Relaxed surfaces of Cd4TeSe2S (I-42m)

Miller indices refer to the conventional cell with roughly a = 6.2 Å, c = 12.4 Å. A slab's termination, or an adsorbate's site, needn't be the most stable one. Unless it was free, the lattice is the bulk crystal's, which may come from another functional.

A (110) slab (12 Cd, 3 S, 6 Se and 3 Te atoms), relaxed in r2SCAN+rVV10 with the first 8 atoms held:
24
Lattice="7.5094 0 0 -2.4789 7.0884 0 0 0 25.404" pbc="T T F"
Cd -1.215 6.191 11.536
Se 3.755 0 11.695
Se -1.239 3.544 11.695
Cd 3.78 2.647 11.854
Te 0 0 13.868
Cd 0.085 2.799 13.868
S 2.515 3.544 13.868
Cd 2.417 6.084 13.868
Se -1.12 3.495 7.178
Se 1.362 6.992 7.178
Cd 4.146 2.387 7.766
Cd -0.902 5.969 7.925
Cd -0.149 2.569 9.443
Cd 2.556 6.381 9.443
S 7.497 0.009 9.507
Te 2.465 3.58 9.58
Se 3.709 0.037 15.996
Cd 3.677 2.72 16.013
Se 6.22 3.575 15.996
Cd -1.243 6.212 16.282
Cd 0.266 2.349 17.673
Cd 2.901 6.062 17.673
S -2.448 7.066 18.311
Te 2.642 3.454 18.515

A (102) slab (20 Cd, 5 S, 10 Se and 5 Te atoms), relaxed in r2SCAN+rVV10:
40
Lattice="6.1462 0 0 0 17.3526 0 0 0 23.2423" pbc="T T F"
Te 0.019 17.314 6.88
Se 0.082 4.326 7.123
Se 6.126 12.966 7.1
S 0.053 8.741 7.28
Cd 5.13 6.57 7.73
Cd 4.86 2.232 7.753
Cd 4.845 15.091 7.832
Cd 4.968 10.792 7.873
Cd 1.474 13.077 9.257
Cd 1.452 17.262 9.288
Cd 1.315 4.224 9.448
Te 2.964 6.502 9.445
S 2.938 15.173 9.437
Se 2.944 2.118 9.49
Cd 1.31 8.771 9.459
Se 2.938 10.865 9.49
Cd 4.374 15.258 11.541
Se 6.063 17.326 11.5
Cd 4.622 2.216 11.555
S 6.078 4.322 11.621
Te 6.06 12.999 11.621
Cd 4.622 6.429 11.687
Se 6.063 8.671 11.742
Cd 4.374 10.739 11.701
Te 2.964 2.143 13.797
Cd 1.315 4.421 13.795
Se 2.944 6.527 13.752
S 2.938 10.825 13.806
Se 2.938 15.132 13.753
Cd 1.31 17.226 13.783
Cd 1.452 8.736 13.955
Cd 1.474 12.92 13.985
Cd 4.845 10.907 15.41
Cd 4.968 15.205 15.369
Cd 5.13 2.075 15.512
Cd 4.86 6.413 15.489
S 0.053 17.257 15.962
Se 0.082 4.319 16.119
Se 6.126 13.031 16.142
Te 0.019 8.684 16.362

A (001) slab (12 Cd, 3 S, 6 Se and 3 Te atoms), relaxed in r2SCAN+rVV10 with the first 14 atoms held:
24
Lattice="6.1462 0 0 0 6.1462 0 0 0 32.7518" pbc="T T F"
Te 0 0 11.764
S 3.073 3.073 11.764
Cd 1.649 1.649 13.314
Cd 4.497 4.497 13.314
Se 3.073 0 14.826
Se 0 3.073 14.826
Cd 4.722 1.424 16.337
Cd 1.424 4.722 16.337
S 0 0 17.888
Te 3.073 3.073 17.888
Cd 1.424 1.424 19.438
Cd 4.722 4.722 19.438
Se 3.073 0 20.95
Se 0 3.073 20.95
Cd 1.425 1.425 8.509
Se 5.961 3.272 8.632
Se 3.272 5.961 8.632
Cd 4.502 1.646 10.189
Cd 1.646 4.502 10.189
Cd 4.564 1.599 22.482
Cd 1.599 4.564 22.482
S 3.231 3.231 23.932
Cd 1.581 1.581 24.216
Te 5.877 5.877 24.225

A (103) slab (32 Cd, 8 S, 16 Se and 8 Te atoms), relaxed in r2SCAN+rVV10 with the first 26 atoms held:
64
Lattice="11.4866 0 0 3.2887 11.8443 0 0 0 27.9829" pbc="T T F"
Se 4.075 5.247 11.441
Se 5.72 11.169 11.441
Cd 4.821 0.373 11.912
Cd 6.465 6.295 11.912
Te 8.174 4.109 12.291
Te 9.818 10.031 12.291
Cd 10.765 5.101 12.67
Cd 12.41 11.023 12.67
Se 12.273 2.971 13.141
Se 13.917 8.893 13.141
Cd 3.297 3.752 13.488
Cd 4.941 9.674 13.488
S 4.885 1.833 13.991
S 6.53 7.755 13.991
Cd 7.236 2.658 14.495
Cd 8.88 8.58 14.495
Se 8.984 0.695 14.842
Se 10.629 6.617 14.842
Cd 11.375 1.742 15.313
Cd 13.019 7.665 15.313
Te 3.241 5.479 15.692
Te 4.885 11.401 15.692
Cd 4.188 0.548 16.071
Cd 5.832 6.471 16.071
Se 7.34 4.341 16.542
Se 8.984 10.263 16.542
S 6.444 11.213 7.151
Se 9.101 3.703 7.904
Se 10.629 9.663 7.859
Cd 8.626 11.26 8.063
Te 1.602 2.444 8.499
Te 3.212 8.444 8.571
Cd 7.974 5.71 8.736
Cd 5.474 10.003 8.989
Cd 12.819 10.387 9.008
Cd 11.372 4.461 9.087
Se 5.79 1.543 9.715
Cd 3.861 3.285 9.743
Se 7.231 7.779 9.834
Cd 9.866 8.408 10.017
Cd 8.272 2.358 10.068
S 9.871 0.456 10.603
S 11.443 6.431 10.611
Cd 0.787 1.346 10.989
Cd 2.394 7.324 10.969
Cd 9.811 5.287 17.01
Cd 11.466 11.114 17.001
S 11.416 3.275 17.336
S 13.095 9.104 17.416
Cd 2.295 4.009 17.911
Cd 3.966 10.046 17.964
Se 5.914 8.157 18.137
Cd 6.559 2.519 18.244
Se 3.999 2.039 18.273
Cd 10.693 1.476 18.907
Cd 12.181 7.356 18.966
Cd 8.543 9.172 18.992
Cd 4.242 6.742 19.248
Te 9.616 6.633 19.432
Te 8.128 0.675 19.453
Cd 3.226 0 19.935
Se 2.275 5.561 20.104
Se 3.971 11.555 20.094
S 8.364 10.686 20.847
